Relaxed structures: I-42d AgInS2(101) on C2/c Ba2ZnO3(010)

2 cells of AgInS2(101) on 1 of Ba2ZnO3(010), with [010] along [100]; the film is strained by +1.9% and −4.1% in the plane and +1.4% along its normal. The learned potential PET-MAD placed the film on the substrate, for up to three pairs of terminations. DFT then relaxed up to 6 Å on each side of the interface, with the rest of the substrate held and the rest of the film rigid, and the same atoms of each slab alone.

The interface (20 Ag, 32 Ba, 20 In, 48 O, 40 S and 16 Zn atoms), relaxed in r2SCAN+rVV10:
176
Lattice="5.8028 0 0 0.759 12.5339 0 0 0 64" pbc="T T F"
Ba 4.804 8.129 7.548
Ba 2.134 10.672 7.547
O 1.474 7.99 7.866
O 5.465 10.808 7.866
Ba 4.388 0.98 8.505
Ba 1.785 5.284 8.507
O 1.618 0.32 8.711
O 4.557 5.946 8.71
O 5.987 3.131 8.947
O 3.471 9.397 9.672
Zn 1.495 1.993 9.759
O 3.088 3.132 9.79
Zn 4.681 4.274 9.758
Zn 1.825 8.302 9.771
Zn 5.116 10.499 9.772
O 1.907 6.648 10.818
O 5.025 12.152 10.819
O 0.571 9.403 10.883
Ba 4.738 7.176 11.01
Ba 2.203 11.625 11.011
O 1.235 1.633 11.738
O 4.941 4.633 11.737
Ba 4.396 1.945 12.064
Ba 1.786 4.323 12.065
Ba 1.842 8.181 13.13
Ba 5.099 10.62 13.13
O 4.442 7.933 13.516
O 2.5 10.868 13.516
O 4.507 0.431 14.336
Ba 1.459 0.943 14.278
Ba 4.723 5.324 14.278
O 1.676 5.836 14.336
O 3.091 3.134 14.378
Zn 4.733 8.314 15.432
O 0.569 9.4 15.422
Zn 2.209 10.487 15.432
Zn 4.353 2.047 15.478
O 0.19 3.134 15.488
Zn 1.829 4.22 15.478
O 3.471 9.4 16.532
O 4.886 6.698 16.573
Ba 1.839 7.21 16.632
Ba 5.103 11.591 16.632
O 2.055 12.103 16.573
O 4.062 1.666 17.394
O 2.12 4.601 17.394
Ba 1.462 1.914 17.78
Ba 4.72 4.353 17.78
Ba 4.743 8.181 18.794
Ba 2.198 10.62 18.794
O 1.54 7.933 19.18
O 5.401 10.868 19.18
Ba 4.361 0.943 19.942
Ba 1.822 5.324 19.942
O 1.605 0.431 20.001
O 0.19 3.134 20.042
O 4.577 5.836 20.001
Zn 1.452 2.047 21.142
Zn 4.731 4.22 21.142
Zn 1.831 8.314 21.096
O 3.471 9.4 21.086
Zn 5.11 10.487 21.096
O 3.091 3.134 21.152
O 1.985 6.698 22.237
O 0.569 9.4 22.196
O 4.957 12.103 22.237
Ba 4.74 7.21 22.296
Ba 2.201 11.591 22.296
O 1.161 1.666 23.058
O 5.022 4.601 23.058
Ba 4.364 1.914 23.444
Ba 1.818 4.353 23.444
Ba 1.867 8.211 24.539
Ba 5.072 10.591 24.544
O 4.533 7.902 24.845
O 2.429 10.889 24.84
Ba 1.482 0.859 25.598
Ba 4.713 5.396 25.612
O 3.061 3.09 25.672
O 1.729 5.844 25.721
O 4.428 0.375 25.89
Zn 4.427 2.101 26.622
Zn 1.82 4.206 26.787
Zn 4.797 8.274 26.827
O 6.267 9.575 26.795
Zn 2.147 10.552 26.844
O 5.935 3.112 27.075
O 3.374 9.29 27.63
O 2.408 12.254 27.838
O 5.057 6.631 27.851
Ba 1.89 7.172 28.161
Ba 4.91 11.389 28.251
O 2.299 4.481 28.605
Ba 1.497 1.879 29.165
Ba 4.726 4.514 29.164
O 4.037 1.814 29.627
S 0.844 12.033 31.128
S 2.995 5.926 31.465
In 4.479 1.46 31.566
S 0.211 3.414 32.165
S 3.595 9.772 32.332
In 2.272 7.818 32.738
In 4.739 5.266 33.095
In 2.248 11.722 33.055
S 3 1.088 33.531
S 5.983 7.338 33.847
Ag 1.533 3.057 34.314
Ag 4.872 9.643 34.511
S 3.271 4.816 35.052
S 0.841 11.271 35.052
Ag 4.282 0.69 35.667
Ag 1.864 6.854 35.679
S 0.23 2.42 36.403
S 3.488 8.668 36.418
In 4.654 4.363 37.027
In 2.132 10.63 37.027
S 0.409 6.173 37.683
S 3.69 12.441 37.683
In 1.649 1.89 38.369
In 4.93 8.157 38.369
S 3.208 3.723 38.928
S 0.687 9.99 38.928
Ag 1.881 5.748 39.73
Ag 5.162 12.015 39.73
S 0.208 1.338 40.301
S 3.489 7.605 40.301
Ag 4.567 3.318 41.042
Ag 2.046 9.585 41.042
S 0.41 5.13 41.688
S 3.691 11.397 41.688
In 1.537 0.791 42.308
In 4.818 7.058 42.308
S 3.095 2.602 42.964
S 0.573 8.869 42.964
In 1.812 4.585 43.65
In 5.093 10.852 43.65
S 0.091 0.151 44.209
S 3.372 6.418 44.209
Ag 4.566 2.177 45.011
Ag 2.044 8.443 45.011
S 0.372 4.033 45.582
S 3.653 10.3 45.582
Ag 4.731 6.014 46.323
Ag 2.209 12.281 46.323
S 3.095 1.559 46.969
S 0.573 7.826 46.969
In 1.7 3.487 47.589
In 4.981 9.754 47.589
S 3.258 5.297 48.244
S 0.736 11.564 48.244
In 4.497 1.014 48.931
In 1.975 7.281 48.931
S 0.254 2.847 49.49
S 3.535 9.114 49.49
Ag 4.729 4.872 50.292
Ag 2.207 11.139 50.292
S 3.057 0.462 50.862
S 0.535 6.729 50.862
Ag 1.613 2.442 51.604
Ag 4.894 8.709 51.604
S 3.274 4.237 52.266
S 0.752 10.504 52.266
In 1.884 6.172 52.84
In 5.165 12.439 52.84
S 0.112 1.764 53.519
S 3.393 8.031 53.519
In 4.579 3.694 54.322
In 2.057 9.961 54.322
S 6.043 5.72 54.666
S 3.521 11.987 54.666
Ag 1.966 1.835 55.183
Ag 5.247 8.102 55.183
Ag 1.918 4.586 55.859
Ag 5.199 10.853 55.859
S 3.632 3.111 56.49
S 1.11 9.378 56.49

The strained slab of I-42d AgInS2(101) alone (20 Ag, 20 In and 40 S atoms), relaxed in r2SCAN+rVV10:
80
Lattice="5.8028 0 0 0.759 12.5339 0 0 0 38.4" pbc="T T F"
S 3.159 5.908 6.572
S 6.44 12.176 6.572
S 0.326 3.502 7.554
S 3.607 9.768 7.554
In 4.798 1.496 7.763
In 2.276 7.763 7.763
In 4.772 5.381 8.314
In 2.25 11.648 8.315
S 2.813 1.111 9.091
S 6.094 7.378 9.091
Ag 1.522 3.291 9.786
Ag 4.803 9.558 9.786
S 3.356 4.921 10.339
S 0.834 11.188 10.339
Ag 4.381 0.611 11.027
Ag 1.859 6.878 11.027
S 0.201 2.439 11.762
S 3.481 8.706 11.762
In 4.644 4.4 12.366
In 2.122 10.667 12.366
S 0.398 6.211 13.021
S 3.679 12.478 13.021
In 1.638 1.928 13.708
In 4.919 8.194 13.708
S 3.198 3.76 14.267
S 0.676 10.027 14.267
Ag 1.87 5.786 15.069
Ag 5.151 12.052 15.069
S 0.198 1.375 15.639
S 3.478 7.642 15.639
Ag 4.556 3.356 16.381
Ag 2.035 9.623 16.381
S 0.399 5.168 17.027
S 3.68 11.435 17.027
In 1.526 0.829 17.646
In 4.807 7.096 17.646
S 3.084 2.64 18.302
S 0.562 8.906 18.302
In 1.801 4.623 18.988
In 5.082 10.89 18.988
S 0.08 0.189 19.547
S 3.361 6.456 19.547
Ag 4.555 2.214 20.35
Ag 2.033 8.481 20.35
S 0.361 4.071 20.92
S 3.642 10.338 20.92
Ag 4.72 6.051 21.662
Ag 2.198 12.318 21.662
S 3.084 1.596 22.308
S 0.562 7.863 22.308
In 1.689 3.524 22.927
In 4.97 9.791 22.927
S 3.247 5.335 23.583
S 0.725 11.602 23.583
In 4.486 1.051 24.269
In 1.964 7.318 24.269
S 0.243 2.884 24.828
S 3.524 9.151 24.828
Ag 4.718 4.909 25.63
Ag 2.196 11.176 25.63
S 3.046 0.499 26.201
S 0.524 6.766 26.201
Ag 1.602 2.48 26.942
Ag 4.883 8.746 26.942
S 3.263 4.274 27.605
S 0.741 10.541 27.605
In 1.873 6.21 28.179
In 5.154 12.477 28.179
S 5.904 1.801 28.857
S 3.382 8.068 28.857
In 4.568 3.732 29.66
In 2.046 9.999 29.66
S 6.032 5.758 30.005
S 3.51 12.025 30.005
Ag 1.955 1.872 30.521
Ag 5.236 8.139 30.521
Ag 1.907 4.624 31.198
Ag 5.188 10.89 31.198
S 3.621 3.148 31.828
S 1.099 9.415 31.828

The interface (20 Ag, 32 Ba, 20 In, 48 O, 40 S and 16 Zn atoms), relaxed in r2SCAN+rVV10:
176
Lattice="5.8028 0 0 0.759 12.5339 0 0 0 64" pbc="T T F"
Ba 4.804 8.129 7.645
Ba 2.134 10.672 7.643
O 1.474 7.99 7.963
O 5.465 10.808 7.963
Ba 4.388 0.98 8.602
Ba 1.785 5.284 8.603
O 1.618 0.32 8.807
O 4.557 5.946 8.807
O 5.987 3.131 9.043
O 3.471 9.397 9.769
Zn 1.495 1.993 9.856
O 3.088 3.132 9.887
Zn 4.681 4.274 9.854
Zn 1.825 8.302 9.867
Zn 5.116 10.499 9.868
O 1.907 6.648 10.914
O 5.025 12.152 10.916
O 0.571 9.403 10.979
Ba 4.738 7.176 11.107
Ba 2.203 11.625 11.107
O 1.235 1.633 11.835
O 4.941 4.633 11.834
Ba 4.396 1.945 12.161
Ba 1.786 4.323 12.162
Ba 1.842 8.181 13.226
Ba 5.099 10.62 13.226
O 4.442 7.933 13.613
O 2.5 10.868 13.613
O 4.507 0.431 14.433
Ba 1.459 0.943 14.375
Ba 4.723 5.324 14.375
O 1.676 5.836 14.433
O 3.091 3.134 14.475
Zn 4.733 8.314 15.529
O 0.569 9.4 15.519
Zn 2.209 10.487 15.529
Zn 4.353 2.047 15.574
O 0.19 3.134 15.585
Zn 1.829 4.22 15.574
O 3.471 9.4 16.628
O 4.886 6.698 16.67
Ba 1.839 7.21 16.728
Ba 5.103 11.591 16.728
O 2.055 12.103 16.67
O 4.062 1.666 17.49
O 2.12 4.601 17.49
Ba 1.462 1.914 17.877
Ba 4.72 4.353 17.877
Ba 4.743 8.181 18.89
Ba 2.198 10.62 18.89
O 1.54 7.933 19.277
O 5.401 10.868 19.277
Ba 4.361 0.943 20.039
Ba 1.822 5.324 20.039
O 1.605 0.431 20.097
O 0.19 3.134 20.139
O 4.577 5.836 20.097
Zn 1.452 2.047 21.238
O 3.091 3.134 21.249
Zn 4.731 4.22 21.238
Zn 1.831 8.314 21.193
O 3.471 9.4 21.183
Zn 5.11 10.487 21.193
O 1.985 6.698 22.334
O 0.569 9.4 22.292
O 4.957 12.103 22.334
Ba 4.74 7.21 22.392
Ba 2.201 11.591 22.392
O 1.161 1.666 23.154
O 5.022 4.601 23.154
Ba 4.364 1.914 23.541
Ba 1.818 4.353 23.541
Ba 1.87 8.205 24.602
Ba 5.075 10.597 24.608
O 4.538 7.916 24.915
O 2.422 10.898 24.905
Ba 1.458 0.935 25.672
Ba 4.708 5.354 25.665
O 4.42 0.399 25.859
O 3.072 3.163 25.869
O 1.763 5.896 25.91
Zn 4.329 2.035 26.936
Zn 1.776 4.242 26.936
Zn 4.822 8.257 26.886
O 0.651 9.334 26.869
Zn 2.201 10.547 26.867
O 5.977 3.123 26.997
O 3.559 9.469 27.692
O 4.726 6.587 27.911
O 2.023 12.196 27.899
Ba 1.996 7.327 28.202
Ba 5.133 11.575 28.183
O 3.995 1.754 28.859
O 1.99 4.523 28.928
Ba 4.654 4.399 29.11
Ba 1.482 1.782 29.16
Ag 1.661 4.861 31.075
S 3.511 6.632 31.274
S 0.798 12.371 31.286
Ag 4.753 11.066 31.872
Ag 4.387 1.65 32.184
S 5.819 3.797 32.619
Ag 1.718 7.452 32.64
S 3.07 9.844 32.965
In 4.371 5.732 33.339
In 1.823 11.939 33.463
S 2.638 1.283 33.961
S 5.904 7.407 34.395
In 1.307 3.237 34.703
In 4.696 9.512 34.818
S 2.99 4.956 35.25
S 6.151 11.427 35.383
Ag 4.033 0.967 36.097
Ag 1.874 6.946 36.31
S 5.724 2.753 36.712
S 3.202 9.02 36.712
Ag 4.28 4.734 37.453
Ag 1.758 11.001 37.453
S 2.645 0.279 38.099
S 5.926 6.546 38.099
In 1.25 2.207 38.719
In 4.53 8.474 38.719
S 2.807 4.017 39.374
S 6.088 10.284 39.374
In 1.525 6.001 40.061
In 4.806 12.268 40.061
S 5.606 1.567 40.62
S 3.084 7.834 40.62
Ag 4.279 3.592 41.422
Ag 1.757 9.859 41.422
S 5.887 5.449 41.992
S 3.366 11.716 41.992
Ag 1.163 1.162 42.734
Ag 4.443 7.429 42.734
S 2.808 2.974 43.38
S 6.089 9.241 43.38
In 1.413 4.902 43.999
In 4.694 11.169 43.999
S 5.493 0.446 44.655
S 2.971 6.713 44.655
In 4.21 2.429 45.341
In 1.688 8.696 45.341
S 5.77 4.262 45.901
S 3.248 10.529 45.901
Ag 1.161 0.02 46.703
Ag 4.442 6.287 46.703
S 2.77 1.877 47.273
S 6.051 8.144 47.273
Ag 1.326 3.857 48.015
Ag 4.607 10.124 48.015
S 2.971 5.67 48.661
S 6.252 11.936 48.661
In 4.098 1.331 49.28
In 1.576 7.597 49.28
S 5.656 3.141 49.936
S 3.134 9.408 49.936
In 4.373 5.125 50.622
In 1.851 11.392 50.622
S 2.652 0.691 51.181
S 5.933 6.958 51.181
Ag 1.385 2.762 52.008
Ag 4.666 9.029 52.008
S 2.943 4.648 52.571
S 6.224 10.915 52.571
Ag 3.797 0.193 53.398
Ag 1.275 6.46 53.398
S 5.499 2.091 53.792
S 2.977 8.358 53.792
In 4.275 4.117 54.622
In 1.753 10.383 54.622
In 1.676 1.719 55.146
In 4.957 7.986 55.146
S 5.866 5.774 55.477
S 3.345 12.041 55.477
S 2.713 3.471 56.363
S 5.994 9.738 56.363

The strained slab of I-42d AgInS2(101) alone (20 Ag, 20 In and 40 S atoms), relaxed in r2SCAN+rVV10:
80
Lattice="5.8028 0 0 0.759 12.5339 0 0 0 38.4" pbc="T T F"
S 0.045 0.033 6.588
S 3.327 6.306 6.588
Ag 1.577 4.841 7.194
Ag 4.854 11.109 7.197
Ag 4.34 1.378 8.003
Ag 1.82 7.643 8.01
S 5.643 3.646 8.286
S 3.12 9.913 8.291
In 4.306 5.72 8.737
In 1.779 11.984 8.74
S 2.559 1.2 9.661
S 5.844 7.463 9.67
In 1.34 3.266 10.232
In 4.626 9.533 10.233
S 2.928 5.079 10.73
S 6.205 11.352 10.734
Ag 4.205 0.827 11.658
Ag 1.7 7.078 11.67
S 5.675 2.802 12.16
S 3.153 9.069 12.16
Ag 4.231 4.782 12.902
Ag 1.709 11.049 12.902
S 2.595 0.327 13.548
S 5.876 6.594 13.548
In 1.2 2.255 14.168
In 4.481 8.522 14.168
S 2.758 4.066 14.823
S 6.039 10.333 14.823
In 1.475 6.049 15.509
In 4.756 12.316 15.509
S 5.557 1.615 16.068
S 3.035 7.882 16.068
Ag 4.229 3.64 16.871
Ag 1.708 9.907 16.871
S 5.838 5.497 17.441
S 3.316 11.764 17.441
Ag 1.113 1.21 18.183
Ag 4.394 7.477 18.183
S 2.759 3.023 18.829
S 6.039 9.29 18.829
In 1.363 4.95 19.448
In 4.644 11.217 19.448
S 5.443 0.494 20.104
S 2.921 6.761 20.104
In 4.16 2.478 20.79
In 1.639 8.745 20.79
S 5.72 4.311 21.349
S 3.198 10.578 21.349
Ag 1.112 0.069 22.151
Ag 4.393 6.336 22.151
S 2.72 1.926 22.722
S 6.001 8.193 22.722
Ag 1.276 3.906 23.464
Ag 4.557 10.173 23.464
S 2.922 5.718 24.11
S 6.203 11.985 24.11
In 4.048 1.379 24.729
In 1.527 7.646 24.729
S 5.606 3.19 25.385
S 3.084 9.457 25.385
In 4.324 5.173 26.071
In 1.802 11.44 26.071
S 2.603 0.739 26.63
S 5.883 7.006 26.63
Ag 1.335 2.81 27.456
Ag 4.616 9.077 27.456
S 2.893 4.696 28.019
S 6.174 10.963 28.019
Ag 3.748 0.242 28.847
Ag 1.226 6.509 28.847
S 5.449 2.14 29.241
S 2.927 8.406 29.241
In 4.225 4.165 30.071
In 1.704 10.432 30.071
In 1.627 1.768 30.595
In 4.907 8.034 30.595
S 5.817 5.822 30.926
S 3.295 12.089 30.926
S 2.664 3.52 31.812
S 5.945 9.787 31.812
